Relaxed point defects in MgP2N4 (I-4)

Each is one defect in a periodic cell, named by the atoms that it adds and removes. Nearby atoms may have rearranged, and its site needn't be the most stable one. Unless it was free, the lattice is the bulk crystal's, which may come from another functional.

N in place of one Mg atom (Mg11N49P24, charge +2, atomic moments summing to 0.7 μB), loosely relaxed in r2SCAN+rVV10:
84
Lattice="4.6047 -4.6047 7.071 -4.6047 4.6047 7.071 -4.6047 -9.2095 0" pbc="T T T"
N -3.817 -7.964 0.696
N -0.72 -1.023 0.953
P -4.567 -6.913 1.634
P -0.08 -2.17 1.838
N -3.541 -6.28 2.69
N -1.127 -2.96 2.741
N 1.153 -1.337 2.967
N -3.586 -9.238 3.129
P -2.277 -6.948 3.387
Mg -4.657 -4.632 3.44
Mg -0.041 -4.615 3.545
P -2.355 -2.324 3.647
P -2.202 -11.572 3.733
N -2.97 -8.542 4.086
N -6.198 -5.765 4.325
N -2.94 1.066 4.266
N -1.626 -5.911 4.407
N -3.084 -3.605 4.373
N 1.514 -3.468 4.456
N -1.415 -10.481 4.609
N -1.657 -1.32 4.676
P -2.359 -4.736 5.292
P -6.915 -4.634 5.261
P 2.275 -4.638 5.322
P -2.254 0.011 5.309
P -2.24 -9.38 5.437
N -8.067 -5.39 6.138
N -1.179 -3.977 6.097
N -5.755 -3.921 6.135
N -1.206 -8.406 6.182
N -3.465 -5.462 6.225
N 1.148 -5.38 6.209
N 3.414 -3.869 6.175
N -1.121 0.783 6.178
N -3.428 -9.976 6.288
N -3.454 -0.555 6.258
Mg -6.832 -2.262 6.848
Mg -2.303 -2.281 6.773
P 0.015 -9.129 7.064
Mg -6.889 -6.902 7.05
P -4.607 -4.623 7.057
P -0.039 -4.635 7.055
P -0.037 0 7.106
Mg 2.297 -6.851 7.152
P -4.605 0.122 7.151
Mg -2.322 -6.92 7.293
Mg 2.292 -2.392 7.269
N -3.851 -3.395 7.842
N -0.707 -10.31 7.928
N 0.647 -3.448 7.926
N -0.832 -1.172 7.918
N -3.911 -8.076 8.042
N 0.738 -8.01 7.99
N -0.751 -5.75 8.003
N -5.378 -5.741 7.993
N -5.36 -1.088 7.975
N -3.856 1.316 8.087
P -4.575 -2.277 8.77
P -0.113 -2.32 8.801
P -4.631 -6.882 8.873
P -0.005 -6.876 8.89
N -1.378 -12.088 9.348
N -5.737 -3.095 9.62
N -5.803 -7.617 9.747
N -1.174 -7.623 9.734
N -1.193 -3.062 9.733
N -3.498 -1.552 9.732
N 1.038 -1.561 9.698
N 1.136 -6.17 9.797
N -3.48 -6.142 9.753
P 2.234 -2.274 10.517
P -2.316 -6.881 10.646
Mg -0.014 -4.598 10.601
P -2.331 -2.285 10.599
Mg -0.025 0.01 10.592
Mg -4.56 -4.578 10.661
N -3.064 -8.056 11.505
N -3.055 -3.421 11.514
N -1.582 -1.121 11.465
N -1.565 -5.725 11.555
P -2.285 -4.523 12.409
N -3.444 -5.267 13.265
N -1.161 -3.756 13.317
P -4.586 -9.175 14.076

N in place of one Mg atom (Mg11N49P24, charge -2, atomic moments summing to 0.7 μB), loosely relaxed in r2SCAN+rVV10:
84
Lattice="4.6047 -4.6047 7.071 -4.6047 4.6047 7.071 -4.6047 -9.2095 0" pbc="T T T"
N -3.832 -7.959 0.769
N -0.714 -0.978 0.93
P -4.582 -6.927 1.777
P -0.189 -1.53 2.344
N 1.386 -1.636 2.405
N -5.869 -7.603 2.452
N -1.207 -2.812 2.616
N -3.465 -6.225 2.706
Mg 0.166 -4.4 2.871
Mg -4.624 -4.636 3.421
P -2.452 -2.309 3.512
P -2.27 -6.916 3.586
N -0.496 -0.612 3.735
N -6.145 -5.75 4.342
N -1.488 -5.645 4.292
N 1.517 -3.468 4.328
N -1.585 -10.351 4.439
N -3.101 -3.474 4.384
N -1.598 -1.094 4.395
N -3.002 1.179 4.411
N -2.936 -7.928 4.628
P -2.258 -4.596 5.24
P -2.317 -9.21 5.34
P -6.884 -4.674 5.29
P 2.242 -4.598 5.27
P -2.301 0.103 5.37
N -3.474 -0.824 6.002
N -3.403 -5.36 6.124
N 3.436 -3.834 6.102
N -1.115 -8.502 6.223
N -8.06 -5.372 6.179
N 1.175 -5.338 6.23
N -5.741 -3.942 6.166
N -1.181 -3.815 6.176
N -3.421 -9.975 6.268
N -1.189 0.753 6.301
Mg -2.329 -6.96 6.881
Mg -6.894 -2.339 6.884
P -4.575 -4.68 7.034
P -0.022 -4.592 7.048
P 0.035 -9.186 7.114
Mg -2.344 -2.293 7.138
P -4.569 -0.087 7.066
P 0.006 -0.012 7.112
Mg -2.261 -11.516 7.251
Mg 2.507 -6.967 7.312
Mg -2.542 2.296 7.519
N -5.305 -5.823 7.934
N -0.802 -5.773 7.884
N -3.859 -3.529 7.938
N -5.381 -1.309 7.862
N -0.685 -10.306 8.024
N -3.815 -8.068 7.979
N 0.769 -8.006 8.006
N 0.706 -3.45 7.963
N -0.768 -1.172 7.986
N -3.833 0.848 8.028
P -0.066 -6.862 8.819
P -4.646 -2.404 8.808
P -4.556 -6.926 8.85
P -0.028 -2.322 8.865
N -3.47 -1.653 9.647
N -1.167 -7.638 9.721
N -5.757 -3.11 9.75
N 1.093 -1.555 9.746
N -5.665 -7.668 9.772
N -3.458 -6.157 9.767
N 1.026 -6.091 9.764
N -1.146 -3.088 9.762
P -2.283 -11.51 10.54
P -6.867 -6.913 10.589
P -2.311 -6.917 10.63
P -2.338 -2.329 10.594
Mg -4.629 -4.626 10.668
Mg -0.012 -0.021 10.697
Mg -0.012 -4.58 10.836
N -3.03 -8.086 11.524
N -3.066 -3.485 11.486
N -1.621 -1.143 11.456
N -1.583 -5.783 11.551
P -2.311 -4.592 12.394
N -1.128 -3.882 13.237
N -3.429 -5.325 13.294
P -4.591 -9.127 14.089

N in place of one Mg atom (Mg11N49P24, charge -4, atomic moments summing to 0.8 μB), loosely relaxed in r2SCAN+rVV10:
84
Lattice="4.6047 -4.6047 7.071 -4.6047 4.6047 7.071 -4.6047 -9.2095 0" pbc="T T T"
N -3.843 -8.032 0.662
N -0.764 -1.179 0.662
P -4.547 -6.96 1.663
P -0.062 -2.251 1.664
N -5.912 -7.562 2.21
N 1.299 -1.649 2.217
N -3.454 -6.358 2.68
N -1.157 -2.854 2.679
Mg -4.554 -4.613 3.117
Mg -0.048 -4.596 3.113
P -2.245 -6.918 3.6
P -2.361 -2.29 3.604
N -4.606 -9.2 4.063
N -6.054 -5.702 4.205
N 1.446 -3.508 4.208
N -2.012 -10.288 4.323
Mg -0.33 -9.024 4.315
N -1.501 -5.647 4.298
N -3.104 -3.557 4.308
N -2.597 1.082 4.322
N -2.81 -7.794 4.826
N -1.781 -1.411 4.825
P -3.215 -9.345 4.882
P -1.393 0.144 4.883
P -6.826 -4.661 5.186
P 2.218 -4.552 5.186
P -2.302 -4.606 5.251
N -8.028 -5.41 6.031
N 3.422 -3.805 6.032
N 1.127 -5.263 6.139
N -5.732 -3.952 6.139
N -0.795 -8.285 6.195
N -3.387 -5.383 6.173
N -1.216 -3.833 6.175
N -3.807 -0.919 6.18
N -3.47 -9.917 6.382
N -1.142 0.712 6.386
Mg -2.254 -7.099 6.84
Mg -2.351 -2.113 6.831
Mg 2.231 -6.862 6.905
Mg -6.84 -2.352 6.902
P -4.564 -4.663 7.035
P -0.04 -4.549 7.037
P 0.127 -9.071 7.129
P -4.728 -0.139 7.122
Mg -2.21 -11.406 7.22
Mg -2.396 2.203 7.225
P -0.003 0.001 7.297
N -5.301 -5.824 7.906
N -0.71 -5.746 7.904
N -3.892 -3.463 7.897
N 0.695 -3.384 7.904
N -0.588 -10.225 8.034
N -4.02 1.014 8.034
N -3.799 -8.055 8.132
N -0.811 -1.156 8.13
N 0.908 -7.995 8.18
N -5.507 -1.218 8.169
P -4.556 -6.838 8.92
P 0.038 -6.782 8.886
P -4.641 -2.429 8.88
P -0.051 -2.371 8.918
N -1.142 -7.548 9.704
N -3.463 -1.665 9.702
N -5.683 -7.608 9.804
N -3.494 -6.067 9.847
N 1.075 -1.6 9.801
N 1.112 -6.038 9.868
N -5.72 -3.168 9.861
N -1.108 -3.146 9.851
P -2.202 -11.499 10.427
P -2.406 2.29 10.432
P -2.297 -6.851 10.609
P -2.309 -2.361 10.609
Mg -0.001 0.001 10.651
Mg 0.313 -4.769 11.371
N -2.999 -8.072 11.463
N -1.607 -1.136 11.46
N -1.559 -5.763 11.559
N -3.049 -3.447 11.559
P -2.305 -4.606 12.39
N -3.39 -5.353 13.312
N -1.217 -3.858 13.31
P -0.001 -0.001 13.967

Mg in place of one N atom (Mg13N47P24, charge +1), relaxed in r2SCAN+rVV10:
84
Lattice="4.6047 -4.6047 7.071 -4.6047 4.6047 7.071 -4.6047 -9.2095 0" pbc="T T T"
N -0.854 -1.339 0.758
P -0.075 -2.353 1.726
P -4.336 -6.834 1.794
N -5.647 -7.63 2.559
N 1.11 -1.484 2.577
N -1.252 -7.644 2.659
N -1.126 -3.102 2.704
N -3.458 -5.99 2.898
P -6.833 -6.919 3.457
Mg -4.649 -4.526 3.536
P -2.311 -2.349 3.546
P 2.268 -2.272 3.531
P -2.339 -6.829 3.672
Mg -0.015 -4.601 3.675
Mg -0.1 0.048 3.687
N -2.983 1.112 4.339
N -1.598 -10.295 4.363
N -6.12 -5.747 4.373
N 1.507 -3.375 4.429
N -1.56 -1.206 4.427
N -3.074 -8.06 4.465
N -3.077 -3.473 4.457
N -1.524 -5.766 4.589
P -6.979 -4.683 5.23
P -2.317 -9.214 5.342
P 2.267 -4.513 5.313
P -2.307 -0.049 5.26
P -2.339 -4.587 5.377
N -8.2 -5.526 5.868
N 1.093 -5.273 6.142
N -1.131 0.701 6.108
N -1.174 -8.455 6.2
N -3.501 -5.35 6.242
N 3.444 -3.852 6.217
N -3.458 -0.744 6.166
N -3.412 -9.979 6.253
N -5.938 -3.947 6.294
N -1.227 -3.813 6.266
Mg -6.793 -2.135 6.57
Mg -2.372 2.195 6.83
Mg 2.228 -6.896 6.86
P -4.62 0.005 7.04
P -4.6 4.447 7.025
P 0.02 -9.171 7.055
Mg -2.302 -6.897 7.119
P -4.658 -4.617 7.092
P -0.028 -4.559 7.089
Mg -2.343 -2.269 7.148
P 0 -0.003 7.066
Mg -2.185 -11.542 7.339
N -3.918 -7.998 7.928
N 0.773 -7.993 7.894
N -5.418 -1.168 7.868
N -3.858 1.127 7.948
N -0.612 -10.324 7.988
N -5.485 -5.746 7.997
N -0.743 -5.728 7.977
N -3.958 -3.438 7.964
N 0.729 -3.435 7.995
N -0.762 -1.123 7.969
Mg -7.17 -4.41 8.61
P 0.022 -6.888 8.813
P -4.7 -2.272 8.816
P -0.005 -2.262 8.839
P -4.669 -6.916 8.86
N -1.167 -7.631 9.662
N 1.14 -6.191 9.75
N -3.511 -6.139 9.709
N -1.177 -2.978 9.715
N -3.56 -1.526 9.699
N 1.179 -1.543 9.692
N -5.781 -7.657 9.76
P -2.32 -6.891 10.545
Mg 0.011 -4.575 10.516
P -2.346 -2.218 10.565
Mg -4.586 -4.583 10.736
Mg -0.009 -0.025 10.695
N -3.03 -8.037 11.481
N -1.573 -5.735 11.46
N -3.058 -3.378 11.467
N -1.642 -1.065 11.463
P -2.297 -4.529 12.297
N -3.483 -5.266 13.131
N -1.142 -3.848 13.189

Mg in place of one N atom (Mg13N47P24, charge +3), loosely relaxed in r2SCAN+rVV10:
84
Lattice="4.6047 -4.6047 7.071 -4.6047 4.6047 7.071 -4.6047 -9.2095 0" pbc="T T T"
N -0.812 -1.093 0.96
P -4.719 -7.045 1.725
P -0.013 -2.238 1.791
N -3.437 -6.368 2.466
N -1.116 -3.024 2.664
N 1.156 -1.437 2.672
N -5.773 -7.685 2.771
Mg -4.645 -4.693 3.431
P -2.287 -6.962 3.465
Mg 0.002 -4.607 3.491
P -2.343 -2.352 3.529
P -2.298 -11.504 3.568
Mg -0.093 0.004 3.93
N -1.564 -5.783 4.287
N -3.078 -3.557 4.35
N -1.547 -10.344 4.43
N -3.012 -8.082 4.384
N 1.538 -3.439 4.419
N -1.657 -1.227 4.49
N -3.13 1.127 4.473
N -6.305 -5.785 4.577
P -2.287 -4.671 5.228
P -2.292 -9.2 5.313
P 2.296 -4.601 5.289
P -2.382 -0.046 5.322
P -6.919 -4.518 5.388
N -3.486 -9.929 6.133
N -3.41 -5.417 6.148
N -1.145 -3.93 6.108
N -1.153 0.707 6.103
N -1.172 -8.478 6.223
N 1.186 -5.371 6.183
N -5.674 -3.825 6.171
N 3.412 -3.793 6.19
N -3.482 -0.736 6.264
N -7.922 -5.008 6.638
Mg -6.493 -2.011 6.557
Mg -2.299 2.265 6.804
P -4.5 -4.599 7.013
P -0.004 -4.641 7.043
Mg -2.243 -2.322 6.96
Mg 2.188 -2.287 6.989
P -0.016 -9.26 7.081
Mg -2.298 -6.931 7.118
P -0.025 0.001 7.06
P -4.597 0.061 7.14
Mg 2.243 -6.905 7.198
P 4.434 -4.472 7.209
N -0.778 -10.492 7.882
N -0.74 -5.798 7.943
N -5.343 -5.738 7.906
N 0.711 -3.458 7.927
N -3.788 -3.434 7.894
N -0.749 -1.156 7.944
N -3.838 1.27 7.948
N 0.701 -8.145 8.034
N -3.897 -8.041 7.95
N -5.325 -1.128 8.013
Mg -6.901 -4.644 8.648
P -4.619 -6.896 8.839
P -4.547 -2.32 8.804
P -0.014 -2.315 8.821
P -0.032 -6.944 8.852
N -5.739 -3.174 9.633
N -5.779 -7.61 9.705
N 1.128 -6.198 9.707
N -3.484 -6.146 9.736
N -1.145 -3.043 9.72
N -3.469 -1.567 9.733
N 1.142 -1.571 9.708
N -1.191 -7.659 9.752
Mg -4.604 -9.184 10.483
Mg -0.023 -4.624 10.527
P -2.33 -6.887 10.625
P -2.271 -2.26 10.597
P 2.224 -2.324 10.656
Mg -4.519 -4.62 10.81
N -1.568 -5.73 11.548
N -3.019 -3.382 11.514
N -1.516 -1.082 11.452
N -3.078 -8.032 11.553
P -2.302 -4.504 12.391
N -3.472 -5.318 13.2
N -1.184 -3.827 13.342

Mg in place of one N atom (Mg13N47P24, charge +5), loosely relaxed in r2SCAN+rVV10:
84
Lattice="4.6047 -4.6047 7.071 -4.6047 4.6047 7.071 -4.6047 -9.2095 0" pbc="T T T"
N -0.884 -1.178 0.876
P -0.021 -2.299 1.76
P -4.77 -6.578 2.065
N -3.367 -6.19 2.59
N -1.119 -3.052 2.636
N 1.106 -1.436 2.624
N -5.717 -7.579 2.831
Mg -0.016 -4.625 3.429
P -2.306 -2.347 3.519
P 2.276 -2.291 3.517
P -2.241 -6.911 3.565
Mg -4.712 -4.437 4.008
Mg -0.073 0.032 3.952
N -1.571 -10.335 4.36
N -3.008 -8.057 4.404
N -1.487 -5.768 4.395
N -2.987 -3.503 4.429
N 1.492 -3.433 4.358
N -1.613 -1.201 4.429
N -3.147 1.07 4.447
N -6.386 -5.835 4.674
P 2.21 -4.599 5.215
P -2.287 -9.215 5.3
P -2.227 -4.629 5.297
P -2.364 -0.082 5.304
P -6.965 -4.506 5.38
N -3.452 -9.959 6.139
N -3.427 -5.392 6.123
N -5.667 -3.832 6.088
N 3.415 -3.831 6.106
N -1.133 0.678 6.081
N -1.155 -8.492 6.188
N 1.158 -5.36 6.161
N -1.141 -3.9 6.225
N -3.457 -0.775 6.25
Mg -6.473 -2.007 6.529
N -7.929 -4.945 6.695
Mg -6.821 -6.974 6.836
P 0.029 -9.221 7.026
P -4.511 -4.596 7.016
P -0.004 -0.018 7.047
Mg 2.163 -6.979 7.062
Mg -2.287 -6.929 7.088
P 0.005 -4.653 7.096
Mg -2.25 -2.318 7.053
Mg 2.226 -2.323 7.054
P -4.581 0.037 7.095
N -0.721 -10.489 7.856
N -3.895 -8.036 7.926
N -5.364 -5.72 7.896
N -3.83 -3.437 7.903
N -3.828 1.261 7.898
N 0.719 -8.141 7.988
N -0.729 -5.826 7.977
N 0.765 -3.495 7.986
N -0.718 -1.162 7.955
N -5.33 -1.117 7.998
P -4.624 -6.894 8.813
Mg -6.89 -4.651 8.759
P -4.566 -2.306 8.8
P 0.003 -2.331 8.825
P -0.016 -6.991 8.866
N -5.815 -7.604 9.646
N -3.486 -6.159 9.71
N 1.135 -6.241 9.717
N -5.767 -3.118 9.654
N -1.145 -3.053 9.705
N -3.46 -1.567 9.708
N 1.145 -1.572 9.722
N -1.171 -7.715 9.78
Mg -0.043 0.029 10.376
Mg -0.026 -4.663 10.467
P -2.339 -6.909 10.593
P -2.276 -2.28 10.571
P 2.16 -2.333 10.71
Mg -4.508 -4.634 10.798
N -1.529 -1.087 11.443
N -3.114 -8.053 11.523
N -1.57 -5.756 11.511
N -3.023 -3.385 11.502
P -2.287 -4.525 12.341
N -3.463 -5.33 13.16
N -1.161 -3.854 13.287
P -0.291 -0.259 13.922

Mg in place of one N atom (Mg13N47P24, charge -1), loosely relaxed in r2SCAN+rVV10:
84
Lattice="4.6047 -4.6047 7.071 -4.6047 4.6047 7.071 -4.6047 -9.2095 0" pbc="T T T"
N -0.818 -1.282 0.7
P -3.71 -6.977 1.565
P -0.056 -2.31 1.667
N 1.125 -1.478 2.531
N -1.122 -3.054 2.634
N -1.528 1.421 2.583
N -3.163 -6 2.845
Mg -4.721 -4.821 3.182
Mg -4.731 -8.914 3.402
Mg -0.072 -4.59 3.547
P -2.309 -2.334 3.509
P 2.239 -2.288 3.501
P -2.226 -6.871 3.763
N -1.58 -1.141 4.348
N -1.644 -10.334 4.364
N -6.159 -5.785 4.402
N -3.039 -3.509 4.381
N 1.452 -3.41 4.354
N -3.035 -8.048 4.59
N -3.156 1.175 4.632
N -1.438 -5.792 4.705
P -6.908 -4.622 5.231
P 2.208 -4.478 5.319
P -2.32 -0.069 5.294
P -2.349 -9.301 5.399
P -2.321 -4.569 5.364
N -8.155 -5.382 5.94
N -1.136 0.677 6.132
N -3.465 -5.341 6.237
N 1.091 -5.228 6.207
N -5.826 -3.9 6.236
N 3.392 -3.783 6.175
N -3.42 -0.83 6.233
N -3.426 -10.039 6.326
N -1.155 -8.606 6.262
N -1.24 -3.777 6.291
Mg -6.768 -2.147 6.692
Mg -2.433 2.195 6.654
Mg 2.258 -6.895 6.808
Mg -2.286 -6.94 6.976
P 0.097 -9.288 7.054
P -4.621 -4.61 7.073
P -0.06 -4.536 7.125
P -4.574 -0.045 7.081
P -0.007 -0.018 7.08
Mg -2.335 -2.29 7.234
Mg -2.017 -11.733 7.758
N -3.908 -7.992 7.913
N 0.803 -8.038 7.858
N -0.762 -5.767 7.947
N -3.836 1.143 7.927
N -0.359 -10.497 8.047
N -5.469 -5.743 7.961
N -3.924 -3.464 7.994
N -5.351 -1.186 7.958
N -0.799 -1.101 8.002
N 0.654 -3.43 8.086
Mg -7.052 -4.467 8.675
P -4.661 -6.912 8.843
P 0.026 -6.931 8.767
P -4.651 -2.322 8.881
P -0.068 -2.22 8.898
N -1.157 -7.679 9.617
N 1.134 -6.206 9.693
N -3.51 -6.138 9.712
N -1.237 -2.978 9.736
N -3.532 -1.529 9.744
N -5.772 -7.65 9.756
N -5.725 -3.119 9.865
N 1.013 -1.5 9.851
Mg 0.073 -4.552 10.419
P -2.281 -6.885 10.506
P 2.21 -2.371 10.621
P -2.346 -2.211 10.629
Mg -4.635 -9.163 10.828
Mg -4.551 -4.662 10.922
N -1.512 -5.692 11.355
N -2.98 -8.002 11.47
N -1.655 -1.06 11.537
N -3.028 -3.356 11.554
P -2.231 -4.561 12.283
N -3.45 -5.317 13.035
N -1.125 -3.921 13.248
P -0.02 -0.004 14.089

Mg in place of one N atom (Mg13N47P24, charge -3), loosely relaxed in r2SCAN+rVV10:
84
Lattice="4.6047 -4.6047 7.071 -4.6047 4.6047 7.071 -4.6047 -9.2095 0" pbc="T T T"
N -0.784 -1.314 0.713
P -3.829 -7.896 1.162
P -0.05 -2.358 1.697
N 1.124 -1.606 2.571
N -3.166 -5.92 2.667
Mg -4.977 -5.22 2.746
N -1.138 -3.054 2.663
N -1.577 1.476 2.681
Mg -4.772 -8.907 3.36
P -2.317 -6.744 3.606
Mg -0.091 -4.621 3.562
P -2.308 -2.309 3.556
N -1.675 -10.306 4.249
N -1.575 -1.074 4.35
N -3.105 -8.025 4.365
N -6.171 -5.779 4.425
N 1.481 -3.475 4.383
N -2.993 -3.406 4.495
N -1.464 -5.769 4.683
N -3.226 1.191 4.691
P -2.39 -9.19 5.247
P -6.849 -4.587 5.26
P 2.232 -4.543 5.34
P -2.333 -0.029 5.32
P -2.31 -4.551 5.363
N -1.106 -8.411 5.884
N -8.114 -5.382 5.943
N 3.444 -3.858 6.141
N -3.465 -9.917 6.163
N -5.761 -3.861 6.221
N -5.745 0.661 6.238
N -1.176 0.735 6.174
N -3.436 -5.328 6.262
N 1.119 -5.251 6.254
N -1.192 -3.782 6.301
N -3.408 -0.835 6.251
Mg 2.254 -6.919 6.842
Mg -2.415 2.242 6.758
Mg -2.219 -6.894 6.917
Mg -6.874 -2.154 6.887
P -4.584 -9.178 7.036
P -0.105 -9.163 7.002
P -4.599 -4.593 7.08
P -4.576 -0.078 7.099
P -0.024 -4.515 7.159
Mg -2.295 -2.298 7.209
Mg -1.783 -11.816 7.814
N 0.716 -7.933 7.766
N -0.947 -10.04 7.909
N -3.859 -7.967 7.894
N -0.738 -1.089 7.95
N -5.423 -5.746 7.992
N -0.759 -5.695 8.022
N -3.876 -3.462 8.004
N -5.332 -1.215 7.982
N -3.841 1.1 7.954
N 0.73 -3.384 8.066
P 0.018 -6.911 8.8
P -4.605 -6.915 8.867
P -4.609 -2.339 8.904
P -0.022 -2.189 8.88
Mg -6.766 -4.66 9.19
N -1.145 -7.65 9.661
N 1.15 -6.192 9.712
N -1.21 -2.976 9.688
N -3.479 -1.522 9.742
N -5.732 -7.691 9.762
N -3.503 -6.131 9.772
N -5.649 -3.07 9.91
N 0.966 -1.469 9.92
Mg 0.049 -4.557 10.434
P -2.26 -6.88 10.55
P -2.309 -2.236 10.617
P -2.355 2.235 10.579
P 2.142 -2.339 10.703
Mg -4.615 -9.153 10.937
Mg -4.558 -4.581 11.107
N -1.51 -5.687 11.41
N -2.964 -7.994 11.503
N -2.968 -3.363 11.566
N -1.627 -1.109 11.554
P -2.251 -4.586 12.348
N -3.503 -5.292 13.097
P 0.018 -0.084 14.068

Mg in place of one N atom (Mg13N47P24, charge +2, atomic moments summing to 0.6 μB), relaxed in r2SCAN+rVV10:
84
Lattice="4.6047 -4.6047 7.071 -4.6047 4.6047 7.071 -4.6047 -9.2095 0" pbc="T T T"
N -0.855 -1.252 0.812
P -0.066 -2.311 1.742
P -4.455 -6.915 1.802
N -5.692 -7.659 2.635
N 1.115 -1.455 2.588
N -1.134 -3.063 2.687
N -3.459 -6.073 2.794
Mg -4.645 -4.573 3.508
P -2.332 -2.339 3.54
P 2.269 -2.272 3.527
P -2.326 -6.858 3.625
Mg -0.028 -4.595 3.596
Mg -0.099 0.037 3.767
N -1.591 -10.309 4.372
N -6.168 -5.751 4.418
N -3.082 -3.492 4.424
N 1.498 -3.39 4.398
N -1.599 -1.201 4.443
N -3.039 1.13 4.392
N -3.055 -8.062 4.453
N -1.529 -5.765 4.513
P -2.31 -9.214 5.336
P -6.958 -4.633 5.271
P -2.325 -4.6 5.336
P 2.253 -4.536 5.274
P -2.337 -0.041 5.282
N -8.103 -5.407 6.132
N 1.112 -5.298 6.138
N -1.137 0.703 6.107
N -3.434 -9.97 6.222
N -1.172 -8.477 6.213
N -3.477 -5.362 6.213
N -1.208 -3.834 6.223
N 3.41 -3.826 6.182
N -3.47 -0.736 6.201
N -5.864 -3.902 6.26
Mg -6.663 -2.079 6.52
Mg -2.335 2.195 6.875
Mg 2.214 -6.899 6.955
P 4.507 -4.685 7.035
P 0.015 -9.208 7.067
Mg -2.301 -6.906 7.097
P -4.61 -4.601 7.066
P -0.027 -4.581 7.07
Mg -2.316 -2.278 7.104
P -4.62 0.026 7.071
P -0.007 0 7.065
Mg -2.268 -11.515 7.228
N -0.642 -10.409 7.949
N -3.913 -8.002 7.932
N 0.747 -8.044 7.942
N -3.912 -3.428 7.943
N -5.4 -1.151 7.91
N -0.747 -5.753 7.956
N -5.447 -5.725 7.972
N 0.724 -3.445 7.974
N -0.757 -1.126 7.97
N -3.864 1.172 7.957
Mg -7.065 -4.477 8.647
P -4.655 -6.895 8.848
P -0.003 -6.905 8.824
P -4.661 -2.28 8.811
P -0.01 -2.283 8.832
N -5.795 -7.63 9.719
N -1.181 -7.64 9.689
N 1.125 -6.186 9.735
N -3.509 -6.135 9.721
N -5.831 -3.069 9.706
N -1.174 -3 9.71
N 1.165 -1.554 9.696
N -3.539 -1.532 9.704
Mg -0.003 -4.585 10.519
P -2.279 -11.526 10.572
P -2.33 -6.891 10.567
P -2.327 -2.226 10.565
Mg -0.02 0.011 10.555
Mg -4.568 -4.59 10.766
N -1.601 -1.058 11.439
N -3.058 -8.042 11.498
N -1.578 -5.734 11.49
N -3.05 -3.369 11.479
P -2.301 -4.511 12.319
N -3.477 -5.28 13.148
N -1.158 -3.833 13.234

Mg in place of one N atom (Mg13N47P24, charge +4, atomic moments summing to 0.5 μB), loosely relaxed in r2SCAN+rVV10:
84
Lattice="4.6047 -4.6047 7.071 -4.6047 4.6047 7.071 -4.6047 -9.2095 0" pbc="T T T"
N -0.832 -1.14 0.942
P -0.004 -2.279 1.795
P -4.731 -6.841 1.876
N -3.434 -6.23 2.572
N -1.111 -3.043 2.668
N 1.14 -1.444 2.665
N -5.748 -7.64 2.809
P -2.273 -6.918 3.513
Mg 0.003 -4.615 3.489
P -2.324 -2.357 3.538
P -2.305 -11.502 3.558
Mg -4.665 -4.595 3.715
Mg -0.081 0.02 3.967
N -1.522 -5.771 4.345
N -1.552 -10.336 4.412
N -3.008 -8.062 4.383
N -3.037 -3.529 4.412
N 1.53 -3.431 4.421
N -3.147 1.092 4.447
N -1.635 -1.217 4.466
N -6.353 -5.828 4.626
P -2.289 -9.189 5.305
P -2.254 -4.656 5.276
P 2.266 -4.622 5.256
P -2.385 -0.066 5.308
P -6.933 -4.521 5.372
N -3.481 -9.927 6.117
N -3.414 -5.415 6.147
N -5.671 -3.842 6.126
N 3.429 -3.83 6.143
N -1.153 0.695 6.081
N -1.169 -8.471 6.213
N 1.182 -5.375 6.184
N -1.131 -3.923 6.169
N -3.478 -0.753 6.256
Mg -6.483 -2.015 6.519
N -7.916 -5.013 6.647
Mg -2.26 2.252 6.804
Mg 2.206 -2.307 6.944
P 0.009 -9.233 7.045
P -4.504 -4.6 7.016
Mg -2.25 -2.323 6.992
P -0.023 -0.002 7.047
Mg -2.29 -6.926 7.135
P 0.013 -4.644 7.079
P 4.398 -4.638 7.082
P -4.599 0.054 7.114
Mg 2.216 -6.943 7.167
N -0.761 -10.49 7.849
N -3.905 -8.035 7.931
N -5.36 -5.726 7.91
N 0.757 -3.465 7.948
N -3.814 -3.434 7.898
N -0.736 -1.159 7.932
N -3.834 1.264 7.923
N 0.71 -8.143 8.01
N -0.727 -5.802 7.98
N -5.341 -1.121 7.991
Mg -6.914 -4.641 8.704
P -4.624 -6.899 8.828
P -4.565 -2.304 8.789
P -0.002 -2.315 8.809
P -0.02 -6.972 8.864
N -5.772 -3.131 9.629
N -5.788 -7.608 9.694
N -3.481 -6.159 9.721
N 1.14 -6.228 9.714
N -1.15 -3.043 9.687
N -3.477 -1.561 9.713
N 1.135 -1.563 9.717
N -1.179 -7.692 9.767
Mg -4.627 -9.185 10.45
Mg -0.035 -4.643 10.471
P -2.332 -6.9 10.611
P -2.277 -2.267 10.564
P 2.182 -2.334 10.67
Mg -4.516 -4.623 10.783
N -1.529 -1.09 11.43
N -3.092 -8.044 11.543
N -1.574 -5.741 11.533
N -3.024 -3.387 11.479
P -2.299 -4.5 12.358
N -3.469 -5.317 13.169
N -1.18 -3.83 13.311
